Relaxed structures from a DFT study of an O vacancy near the interface of monoclinic HfO2(001) on amorphous SiO2

They can include metastable forms and reference structures, such as a clean host or a free molecule. Learned potentials proposed many of the starting structures, and made any amorphous part.

A periodic cell (Hf50O177Si39, charge +1, net moment 1 μB), relaxed in r2SCAN:
266
Lattice="11.4649 0 0 0.1224 11.5557 0 0 0 26.6217" pbc="T T T"
O 0.536 4.081 0.046
O 10.492 1.837 0.099
O 2.886 8.642 0.086
O 7.94 8.845 0.113
O 3.446 11.317 0.091
O 1.179 6.735 0.205
O 6.135 4.158 0.297
O 2.777 2.293 0.504
O 9.652 5.294 0.543
O 0.593 9.312 0.504
O 7.451 0.256 0.618
O 5.468 7.007 0.747
Hf 5.679 11.402 0.668
Hf 3.556 6.779 0.933
Hf 9.999 9.018 0.966
Hf 0.78 2.237 1.212
Hf 7.748 4.497 1.225
Hf 9.124 0.79 1.39
Hf 4.712 3.187 1.372
Hf 2.405 10.096 1.544
Hf 0.136 5.587 1.576
Hf 6.825 7.994 1.67
O 1.196 0.318 1.785
O 8.303 2.694 1.803
O 3.606 4.902 1.754
O 5.848 9.729 1.886
O 10.639 7.361 2.008
O 5.47 1.453 2.365
O 10.131 10.694 2.399
O 0.91 3.777 2.539
O 7.751 6.168 2.46
O 3.288 8.355 2.568
O 10.816 1.751 2.74
O 8.615 8.672 2.721
O 6.292 4.029 2.818
O 1.671 6.278 2.834
O 3.852 10.966 2.783
O 3.52 2.843 3.218
O 10.332 5.122 3.239
O 8.14 0.561 3.279
O 1.242 9.732 3.274
O 5.885 7.579 3.492
Hf 0.215 0.002 3.648
Hf 7.141 2.297 3.671
Hf 2.62 4.619 3.688
Hf 9.497 6.971 3.701
Hf 4.833 9.348 3.739
Hf 3.975 1.056 4.02
Hf 10.859 3.358 4.145
Hf 1.778 7.937 4.128
Hf 8.671 10.305 4.081
Hf 6.317 5.69 4.161
O 1.942 0.753 4.445
O 8.854 3.038 4.505
O 4.32 5.385 4.482
O 6.656 10.03 4.452
O 11.232 7.562 4.576
O 5.865 1.312 5.036
O 10.545 10.55 5.049
O 1.309 3.634 5.102
O 8.218 5.926 5.114
O 3.647 8.248 5.163
O 11.155 1.468 5.338
O 6.597 3.78 5.385
O 2.061 6.082 5.426
O 8.948 8.384 5.373
O 4.374 10.721 5.355
O 3.597 2.07 5.888
O 1.369 9.001 5.946
O 8.279 11.307 5.92
O 10.497 4.384 5.963
O 5.955 6.593 6.053
Hf 1.601 1.746 6.283
Hf 8.478 4.06 6.335
Hf 10.85 8.612 6.332
Hf 6.287 10.957 6.277
Hf 3.929 6.351 6.373
Hf 9.901 0.426 6.689
Hf 5.319 2.748 6.705
Hf 3.122 9.659 6.749
Hf 0.773 5.063 6.779
Hf 7.699 7.342 6.777
O 8.977 2.237 7.133
O 6.712 9.122 7.101
O 4.375 4.527 7.151
O 11.32 6.858 7.242
O 2.223 11.5 7.154
O 10.921 10.292 7.643
O 6.224 1.045 7.662
O 1.654 3.355 7.716
O 8.577 5.657 7.766
O 3.994 7.96 7.766
O 0.089 1.294 7.941
O 4.783 10.524 7.938
O 7.024 3.619 7.996
O 2.449 5.908 8.049
O 9.356 8.204 8.03
O 8.831 0.064 8.516
O 4.246 2.39 8.53
O 11.151 4.698 8.627
O 2.056 9.347 8.568
O 6.667 7.027 8.687
Hf 1.015 11.085 8.839
Hf 7.938 1.873 8.899
Hf 5.665 8.793 8.932
Hf 3.327 4.202 8.975
Hf 10.219 6.507 9.068
Hf 4.779 0.586 9.255
Hf 0.169 2.899 9.362
Hf 7.105 5.196 9.433
Hf 9.354 9.817 9.367
Hf 2.488 7.535 9.459
O 7.38 9.525 9.74
O 9.666 2.387 9.886
O 5.097 4.876 9.86
O 0.519 7.08 9.927
O 6.592 0.832 10.244
O 11.242 10.099 10.196
O 2.032 3.16 10.314
O 8.971 5.345 10.392
O 4.431 7.736 10.393
O 0.58 0.906 10.488
O 7.338 3.268 10.531
O 5.122 10.233 10.486
O 2.833 5.599 10.643
O 9.673 7.896 10.738
O 4.273 1.552 11.023
O 2.1 8.755 11.132
O 8.967 10.934 11.157
O 11.261 3.828 11.267
O 6.717 6.1 11.521
Hf 2.297 1.281 11.591
Hf 9.212 3.599 11.597
Hf 4.712 5.907 11.635
Hf 7.048 10.44 11.616
Hf 0.108 8.206 11.724
Hf 6.111 2.178 11.788
Hf 10.775 11.501 11.816
Hf 3.858 9.421 11.87
Hf 1.534 4.608 12.052
O 2.925 11.088 12.116
Hf 8.4 7.014 12.398
O 7.49 8.743 12.39
O 4.999 3.847 12.459
O 1.46 6.825 12.598
O 11.011 9.818 12.699
O 9.628 1.619 12.78
O 7.181 0.644 12.875
O 2.529 2.917 12.884
O 7.593 3.038 13.037
O 4.014 7.678 12.998
O 0.702 0.677 13.146
O 9.337 4.914 13.094
O 5.39 10.524 13.061
O 10.48 7.043 13.177
O 3.298 5.365 13.301
O 4.752 1.609 13.566
Si 8.242 1.67 13.639
Si 3.997 3.145 13.561
Si 2.725 6.863 13.612
O 0.452 4.746 13.672
Si 10.567 5.557 13.96
Si 5.009 0.068 14.231
O 1.599 9.855 14.258
O 8.082 6.919 14.37
Si 0.816 11.313 14.477
O 10.762 11.041 15.021
O 3.861 11.103 15.031
O 3.917 3.514 15.08
O 2.302 7.425 15.069
O 8.199 1.641 15.259
O 6.106 0.253 15.384
Si 1.605 8.822 15.53
O 8.944 9.13 15.524
O 10.383 5.371 15.556
O 1.48 0.433 15.741
Si 8.229 7.675 15.775
O 11.517 8.666 15.928
Si 10.333 9.794 15.987
Si 6.89 1.375 16.237
Si 2.884 11.156 16.309
O 6.025 2.744 16.434
O 6.766 7.847 16.413
Si 4.637 3.596 16.514
O 2.447 9.622 16.674
O 4.813 5.175 16.78
O 9.058 6.939 16.986
Si 10.264 5.869 17.093
O 3.56 2.994 17.542
O 10.223 10.352 17.48
O 3.438 0.349 17.552
O 0.183 6.57 17.553
O 7.211 0.77 17.695
O 4.578 7.719 17.667
Si 6.093 8.317 17.79
Si 4.222 6.154 17.939
O 6.334 9.903 17.859
O 2.642 5.979 18.113
O 10.014 4.717 18.245
Si 3.099 1.707 18.388
O 1.522 1.715 18.699
Si 7.043 11.076 18.72
Si 1.228 6.374 18.767
Si 10.077 10.594 19.06
O 6.674 7.698 19.186
O 4.997 5.666 19.269
O 10.759 0.38 19.439
O 8.481 10.689 19.375
O 1.373 7.732 19.611
O 3.998 1.731 19.709
Si 10.726 4.398 19.703
O 0.671 5.198 19.725
Si 0.399 1.478 19.851
O 10.774 9.381 19.883
O 5.954 11.373 19.873
O 11.032 2.846 19.984
Si 6.168 6.438 20.066
O 7.412 5.463 20.338
O 1.834 10.145 20.449
Si 0.752 8.927 20.478
Si 4.838 0.78 20.7
O 9.823 4.872 20.963
O 1.196 1.018 21.208
O 5.866 1.702 21.524
O 5.493 6.827 21.499
Si 8.35 5.013 21.577
Si 2.207 11.25 21.591
O 3.814 11.551 21.573
O 5.24 4.189 21.977
O 0.561 8.486 22.032
O 7.769 3.59 22.159
Si 6.266 2.998 22.376
Si 5.045 5.692 22.563
O 8.306 6.176 22.731
O 1.715 10.614 23.025
O 3.547 5.818 23.093
Si 0.752 9.329 23.398
O 6.066 2.482 23.91
O 5.996 5.806 23.871
Si 7.385 6.583 24.018
O 10.779 9.797 23.953
O 10.125 0.691 24.323
O 7.107 8.148 24.272
O 11.244 2.975 24.408
O 1.696 4.697 24.351
Si 3.214 5.171 24.547
O 8.278 10.4 24.494
O 3.532 1.416 24.58
O 1.342 8.396 24.584
O 10.689 5.486 24.758
Si 9.807 10.755 24.795
Si 4.805 2.424 24.894
O 4.12 3.876 24.936
Si 0.326 4.354 25.056
Si 11.091 1.602 25.197
Si 7.272 9.405 25.292
O 8.124 6.01 25.354
O 1.123 1.056 25.671
O 3.454 6.218 25.7
O 5.939 10.192 25.715
Si 9.679 6.203 25.787
Si 2.757 1.084 25.968
O 10.135 7.714 26.009
Si 1.387 8.216 26.182
O 5.211 1.821 26.368
O 9.972 10.764 26.418

A periodic cell (Hf50O177Si39, charge +2), relaxed in r2SCAN:
266
Lattice="11.4649 0 0 0.1224 11.5557 0 0 0 26.6217" pbc="T T T"
O 10.479 1.841 0.107
O 0.531 4.082 0.053
O 2.878 8.642 0.091
O 7.932 8.85 0.127
O 3.434 11.318 0.102
O 1.174 6.735 0.214
O 6.116 4.159 0.313
O 2.771 2.292 0.522
O 0.585 9.31 0.506
O 7.44 0.255 0.636
O 9.643 5.292 0.558
Hf 5.668 11.4 0.668
O 5.465 7.005 0.758
Hf 3.552 6.779 0.925
Hf 9.991 9.02 0.969
Hf 0.77 2.237 1.215
Hf 7.735 4.499 1.231
Hf 9.114 0.792 1.397
Hf 4.696 3.187 1.383
Hf 2.391 10.095 1.545
Hf 0.126 5.586 1.578
Hf 6.817 7.998 1.677
O 1.179 0.315 1.794
O 8.285 2.694 1.818
O 3.59 4.906 1.769
O 5.83 9.728 1.898
O 10.629 7.362 2.021
O 5.457 1.456 2.386
O 10.117 10.697 2.413
O 0.898 3.776 2.549
O 7.74 6.167 2.473
O 3.273 8.354 2.579
O 10.802 1.753 2.749
O 8.604 8.674 2.737
O 6.28 4.032 2.833
O 3.832 10.967 2.799
O 1.649 6.274 2.852
O 3.51 2.845 3.242
O 8.129 0.562 3.298
O 10.32 5.119 3.252
O 1.224 9.729 3.278
O 5.874 7.578 3.508
Hf 0.318 11.553 3.649
Hf 7.121 2.293 3.676
Hf 2.604 4.618 3.693
Hf 9.487 6.968 3.703
Hf 4.817 9.346 3.743
Hf 3.957 1.052 4.029
Hf 10.843 3.354 4.146
Hf 1.759 7.936 4.126
Hf 8.654 10.306 4.09
Hf 6.305 5.689 4.164
O 1.921 0.765 4.45
O 8.836 3.043 4.518
O 4.307 5.386 4.5
O 6.639 10.035 4.465
O 11.217 7.553 4.592
O 5.846 1.303 5.058
O 1.289 3.629 5.117
O 8.202 5.919 5.131
O 10.529 10.544 5.065
O 3.633 8.235 5.182
O 11.129 1.464 5.352
O 6.57 3.766 5.404
O 2.047 6.074 5.444
O 8.933 8.377 5.391
O 4.35 10.71 5.367
O 3.578 2.053 5.926
O 1.351 8.999 5.939
O 8.263 11.297 5.948
O 10.48 4.381 5.985
O 5.946 6.583 6.075
Hf 1.576 1.738 6.283
Hf 8.46 4.051 6.337
Hf 10.839 8.624 6.336
Hf 6.265 10.964 6.282
Hf 3.922 6.354 6.368
Hf 9.886 0.418 6.705
Hf 5.303 2.732 6.721
Hf 3.096 9.648 6.75
Hf 0.749 5.07 6.776
Hf 7.698 7.332 6.777
O 8.947 2.233 7.149
O 6.699 9.113 7.104
O 2.172 11.466 7.13
O 4.343 4.518 7.174
O 11.311 6.869 7.269
O 6.188 1.044 7.687
O 1.628 3.372 7.737
O 10.875 10.281 7.67
O 8.569 5.652 7.791
O 3.995 7.952 7.798
O 4.768 10.518 7.945
O 0.087 1.292 7.953
O 6.993 3.625 8.008
O 2.435 5.938 8.069
O 9.336 8.194 8.054
O 8.822 0.089 8.552
O 4.226 2.384 8.603
O 1.988 9.274 8.552
O 11.142 4.732 8.656
O 6.649 7.02 8.712
Hf 7.875 1.866 8.898
Hf 5.682 8.798 8.905
Hf 1.06 11.095 8.883
Hf 3.305 4.199 8.956
Hf 10.216 6.527 9.077
Hf 4.679 0.547 9.305
Hf 0.083 2.896 9.343
Hf 9.381 9.832 9.349
Hf 7.095 5.188 9.429
Hf 2.476 7.525 9.435
O 7.395 9.553 9.714
O 2.684 0.1 9.863
O 9.591 2.469 9.87
O 5.081 4.865 9.87
O 0.536 7.136 9.964
O 11.259 10.098 10.233
O 6.542 0.815 10.277
O 1.995 3.092 10.32
O 8.946 5.367 10.415
O 0.39 1.009 10.517
O 4.399 7.716 10.456
O 5.125 10.167 10.494
O 7.285 3.272 10.56
O 2.81 5.542 10.65
O 9.669 7.914 10.775
O 4.265 1.48 11.177
O 2.152 8.982 11.243
O 8.971 10.917 11.166
O 11.241 3.837 11.285
Hf 2.237 1.379 11.411
Hf 9.187 3.65 11.595
O 6.701 6.075 11.566
Hf 7.036 10.452 11.572
Hf 4.72 5.796 11.661
Hf 6.127 2.153 11.835
Hf 0.101 8.231 11.759
Hf 10.75 11.484 11.839
Hf 3.958 9.21 11.867
Hf 1.505 4.611 12.074
Hf 8.381 7.045 12.402
O 7.356 8.733 12.366
O 4.998 3.805 12.513
O 1.514 6.875 12.579
O 11.019 9.815 12.755
O 7.2 0.61 12.897
O 9.706 1.546 12.861
O 2.508 2.898 12.861
O 1.077 0.427 12.966
O 7.661 2.991 13.037
O 4.083 7.584 13.048
O 5.21 10.613 12.968
O 9.317 4.957 13.108
O 10.495 7.07 13.176
O 3.265 5.311 13.307
Si 3.955 3.105 13.594
Si 2.738 6.813 13.641
O 4.739 1.598 13.667
Si 8.289 1.622 13.665
O 0.444 4.808 13.687
Si 10.544 5.598 13.983
O 1.754 9.745 14.214
Si 5.016 0.052 14.268
O 8.141 7.011 14.376
Si 0.995 11.217 14.401
O 10.925 11.067 14.946
O 3.825 3.505 15.103
O 2.341 7.348 15.11
O 3.959 10.969 15.115
O 8.227 1.617 15.281
O 6.18 0.184 15.353
Si 1.66 8.76 15.543
O 9.001 9.233 15.507
O 10.372 5.406 15.575
O 1.613 0.398 15.652
Si 8.293 7.771 15.784
O 11.552 8.675 15.86
Si 10.419 9.857 15.945
Si 6.897 1.343 16.231
O 5.992 2.694 16.355
O 6.826 7.918 16.411
Si 2.941 11.103 16.354
Si 4.618 3.564 16.506
O 2.441 9.586 16.705
O 4.828 5.139 16.765
O 9.136 7.049 16.989
Si 10.297 5.928 17.113
O 10.35 10.444 17.428
O 0.243 6.596 17.544
O 3.456 0.316 17.594
O 3.579 2.961 17.565
O 4.616 7.689 17.627
O 7.185 0.774 17.704
Si 6.11 8.324 17.791
Si 4.258 6.129 17.929
O 6.288 9.918 17.88
O 2.68 5.966 18.125
O 10.025 4.788 18.266
Si 3.118 1.683 18.424
O 1.539 1.688 18.712
Si 7.048 11.069 18.728
Si 1.272 6.388 18.777
Si 10.123 10.609 19.019
O 5.05 5.647 19.248
O 6.691 7.701 19.182
O 8.517 10.654 19.289
O 10.756 0.398 19.476
O 1.432 7.748 19.615
O 4.028 1.711 19.733
Si 10.745 4.429 19.718
O 0.69 5.228 19.736
O 10.818 9.377 19.813
Si 0.41 1.491 19.87
O 6.005 11.369 19.919
O 11.059 2.872 19.963
Si 6.194 6.437 20.067
O 7.445 5.477 20.354
Si 0.779 8.943 20.465
O 1.85 10.17 20.454
Si 4.867 0.769 20.736
O 9.846 4.876 20.989
O 1.212 1.036 21.227
O 5.491 6.822 21.486
O 5.887 1.699 21.557
Si 8.37 5.02 21.6
Si 2.219 11.264 21.609
O 3.831 11.549 21.6
O 5.251 4.187 21.977
O 0.552 8.511 22.018
O 7.782 3.599 22.18
Si 6.28 3.005 22.397
Si 5.046 5.69 22.558
O 8.318 6.182 22.755
O 1.715 10.62 23.035
O 3.547 5.81 23.088
Si 0.747 9.335 23.397
O 6.07 2.498 23.934
O 5.992 5.811 23.869
Si 7.381 6.582 24.03
O 10.775 9.799 23.962
O 10.119 0.693 24.332
O 7.103 8.147 24.286
O 11.238 2.978 24.414
O 1.688 4.707 24.356
Si 3.209 5.172 24.544
O 8.273 10.402 24.506
O 3.529 1.419 24.593
O 1.333 8.393 24.582
O 10.678 5.486 24.771
Si 9.803 10.757 24.802
Si 4.801 2.43 24.906
O 4.109 3.878 24.951
Si 0.32 4.357 25.061
Si 11.081 1.608 25.203
Si 7.267 9.406 25.3
O 8.109 6.006 25.375
O 1.114 1.068 25.688
O 3.451 6.223 25.695
O 5.932 10.191 25.724
Si 9.666 6.199 25.799
Si 2.751 1.088 25.977
O 10.123 7.71 26.024
Si 1.379 8.214 26.18
O 5.202 1.821 26.383
O 9.964 10.767 26.428

A periodic cell (Hf50O177Si39, charge +1, net moment 1 μB), relaxed in r2SCAN:
266
Lattice="11.4649 0 0 0.1224 11.5557 0 0 0 26.6217" pbc="T T T"
O 10.484 1.834 0.109
O 0.532 4.077 0.056
O 2.876 8.637 0.092
O 7.933 8.842 0.126
O 3.44 11.314 0.099
O 1.168 6.729 0.21
O 6.13 4.157 0.311
O 2.772 2.289 0.521
O 0.584 9.306 0.51
O 7.444 0.251 0.631
O 9.646 5.289 0.551
Hf 5.671 11.399 0.684
O 5.457 7.005 0.762
Hf 3.545 6.775 0.945
Hf 9.992 9.015 0.978
Hf 0.773 2.231 1.224
Hf 7.744 4.491 1.239
Hf 9.116 0.786 1.403
Hf 4.709 3.186 1.39
Hf 2.397 10.092 1.549
Hf 0.128 5.58 1.585
Hf 6.818 7.988 1.682
O 1.183 0.31 1.787
O 8.295 2.688 1.816
O 3.598 4.896 1.765
O 5.842 9.724 1.898
O 10.628 7.354 2.015
O 5.463 1.447 2.379
O 10.122 10.69 2.408
O 7.742 6.162 2.471
O 0.905 3.769 2.552
O 3.28 8.351 2.574
O 8.608 8.667 2.735
O 10.806 1.746 2.75
O 6.286 4.023 2.833
O 1.664 6.27 2.837
O 3.844 10.963 2.791
O 3.528 2.846 3.246
O 10.324 5.114 3.248
O 8.132 0.556 3.294
O 1.234 9.729 3.277
O 5.88 7.574 3.507
Hf 7.13 2.29 3.687
Hf 2.61 4.614 3.702
Hf 9.488 6.965 3.712
Hf 4.826 9.344 3.75
Hf 0.326 11.552 3.656
Hf 3.965 1.048 4.035
Hf 1.764 7.93 4.13
Hf 8.659 10.3 4.096
Hf 10.851 3.35 4.157
Hf 6.309 5.684 4.174
O 1.928 0.773 4.432
O 8.844 3.035 4.517
O 4.312 5.384 4.492
O 6.645 10.027 4.466
O 11.22 7.552 4.579
O 5.855 1.305 5.051
O 1.3 3.626 5.117
O 8.21 5.92 5.128
O 10.537 10.543 5.056
O 3.638 8.236 5.171
O 11.139 1.461 5.352
O 6.584 3.769 5.401
O 2.051 6.07 5.433
O 8.938 8.378 5.388
O 4.361 10.713 5.362
O 3.587 2.037 5.93
O 1.354 8.978 5.93
O 8.27 11.296 5.939
O 10.488 4.376 5.979
O 5.948 6.581 6.071
Hf 1.583 1.729 6.291
Hf 8.469 4.048 6.347
Hf 10.843 8.613 6.343
Hf 6.272 10.957 6.296
Hf 3.92 6.347 6.381
Hf 9.894 0.411 6.71
Hf 5.311 2.736 6.727
Hf 3.099 9.644 6.746
Hf 0.762 5.057 6.79
Hf 7.694 7.337 6.789
O 8.963 2.231 7.148
O 6.706 9.116 7.114
O 2.148 11.446 7.083
O 4.346 4.515 7.16
O 11.307 6.85 7.252
O 6.203 1.039 7.677
O 1.647 3.35 7.737
O 10.873 10.273 7.654
O 8.567 5.648 7.785
O 3.995 7.95 7.781
O 4.772 10.514 7.947
O 0.093 1.282 7.965
O 7.006 3.621 8.006
O 9.34 8.185 8.049
O 2.436 5.923 8.059
O 8.814 0.074 8.535
O 1.987 9.279 8.521
O 4.272 2.408 8.594
O 11.151 4.702 8.648
O 6.652 7.026 8.703
Hf 7.901 1.867 8.908
Hf 5.659 8.796 8.936
Hf 1.068 11.092 8.882
Hf 3.309 4.194 8.977
Hf 10.221 6.507 9.076
Hf 4.701 0.568 9.301
Hf 0.147 2.879 9.377
Hf 7.099 5.194 9.433
Hf 2.472 7.543 9.448
Hf 9.364 9.824 9.353
O 7.378 9.528 9.743
O 2.702 0.163 9.757
O 9.628 2.426 9.889
O 5.086 4.902 9.86
O 0.52 7.113 9.937
O 11.234 10.11 10.209
O 6.579 0.825 10.27
O 2.037 3.086 10.332
O 8.96 5.357 10.41
O 4.375 7.753 10.425
O 7.314 3.286 10.547
O 5.121 10.204 10.519
O 0.448 0.976 10.552
O 2.808 5.559 10.637
O 9.667 7.901 10.76
O 4.307 1.503 11.153
O 2.077 8.924 11.152
O 8.961 10.932 11.155
O 11.261 3.846 11.276
Hf 2.297 1.214 11.511
O 6.709 6.12 11.542
Hf 9.21 3.635 11.591
Hf 4.711 5.905 11.622
Hf 7.042 10.447 11.605
Hf 0.094 8.227 11.73
Hf 6.139 2.174 11.817
Hf 10.743 11.497 11.832
Hf 3.829 9.45 11.885
Hf 1.55 4.571 12.052
Hf 8.397 7.037 12.411
O 7.474 8.763 12.419
O 5.015 3.845 12.471
O 1.48 6.868 12.556
O 11.021 9.82 12.731
O 7.21 0.625 12.906
O 9.696 1.573 12.856
O 2.55 2.875 12.861
O 7.659 3.016 13.038
O 3.995 7.741 13.01
O 5.306 10.593 13.028
O 0.935 0.512 13.057
O 9.357 4.933 13.105
O 10.492 7.068 13.195
O 3.311 5.39 13.268
O 4.813 1.64 13.647
Si 4.003 3.132 13.559
Si 2.722 6.875 13.591
Si 8.283 1.647 13.665
O 0.485 4.787 13.675
Si 10.587 5.58 13.966
O 1.702 9.776 14.223
Si 5.035 0.09 14.259
O 8.102 6.939 14.386
Si 0.905 11.229 14.439
O 10.834 11.034 14.968
O 3.877 3.55 15.068
O 2.308 7.358 15.081
O 3.885 11.121 15.051
O 8.212 1.635 15.284
O 6.153 0.194 15.399
Si 1.659 8.774 15.534
O 8.988 9.151 15.527
O 10.41 5.386 15.563
O 1.501 0.366 15.732
Si 8.262 7.7 15.786
O 0.099 8.687 15.922
Si 10.381 9.817 15.97
Si 6.895 1.357 16.245
Si 2.913 11.127 16.332
O 5.994 2.708 16.395
O 6.802 7.878 16.427
Si 4.618 3.58 16.495
O 2.506 9.579 16.668
O 4.825 5.15 16.791
O 9.092 6.963 16.995
Si 10.29 5.884 17.101
O 3.55 2.966 17.525
O 10.277 10.409 17.451
O 3.437 0.321 17.585
O 0.21 6.585 17.563
O 7.201 0.779 17.716
O 4.6 7.7 17.657
Si 6.103 8.32 17.8
Si 4.24 6.138 17.944
O 6.312 9.911 17.878
O 2.661 5.97 18.126
O 10.033 4.734 18.253
Si 3.104 1.694 18.4
O 1.529 1.704 18.714
Si 7.046 11.074 18.732
Si 1.251 6.379 18.781
Si 10.099 10.602 19.04
O 6.68 7.703 19.199
O 5.017 5.659 19.275
O 8.499 10.67 19.343
O 10.758 0.389 19.464
O 1.408 7.738 19.623
O 4.019 1.73 19.71
Si 10.737 4.41 19.715
O 0.682 5.21 19.741
O 10.8 9.376 19.841
Si 0.404 1.484 19.868
O 5.978 11.373 19.903
O 11.045 2.857 19.989
Si 6.176 6.44 20.078
O 7.423 5.469 20.351
Si 0.766 8.935 20.474
O 1.842 10.159 20.454
Si 4.851 0.784 20.715
O 9.83 4.876 20.974
O 1.201 1.026 21.225
O 5.873 1.71 21.538
O 5.49 6.828 21.505
O 3.698 0.005 21.583
Si 8.357 5.019 21.592
Si 2.213 11.257 21.605
O 5.242 4.192 21.985
O 0.553 8.502 22.027
O 7.773 3.597 22.176
Si 6.27 3.005 22.393
Si 5.043 5.694 22.573
O 8.31 6.184 22.743
O 1.719 10.614 23.033
O 3.545 5.818 23.102
Si 0.748 9.332 23.403
O 6.066 2.487 23.925
O 5.995 5.809 23.878
Si 7.383 6.586 24.029
O 10.775 9.801 23.957
O 10.12 0.691 24.334
O 7.101 8.15 24.283
O 11.236 2.974 24.418
O 1.693 4.692 24.359
O 8.273 10.399 24.505
O 3.529 1.419 24.593
Si 3.209 5.17 24.557
O 1.333 8.393 24.587
O 10.686 5.485 24.769
Si 9.803 10.754 24.805
Si 4.803 2.426 24.909
O 4.119 3.879 24.945
Si 0.323 4.352 25.067
Si 11.084 1.602 25.208
Si 7.266 9.406 25.306
O 8.12 6.008 25.363
O 1.118 1.059 25.68
O 3.447 6.218 25.708
O 5.933 10.192 25.727
Si 9.674 6.201 25.797
Si 2.753 1.084 25.98
O 10.128 7.713 26.016
Si 1.377 8.21 26.187
O 5.207 1.821 26.382
O 9.967 10.76 26.427
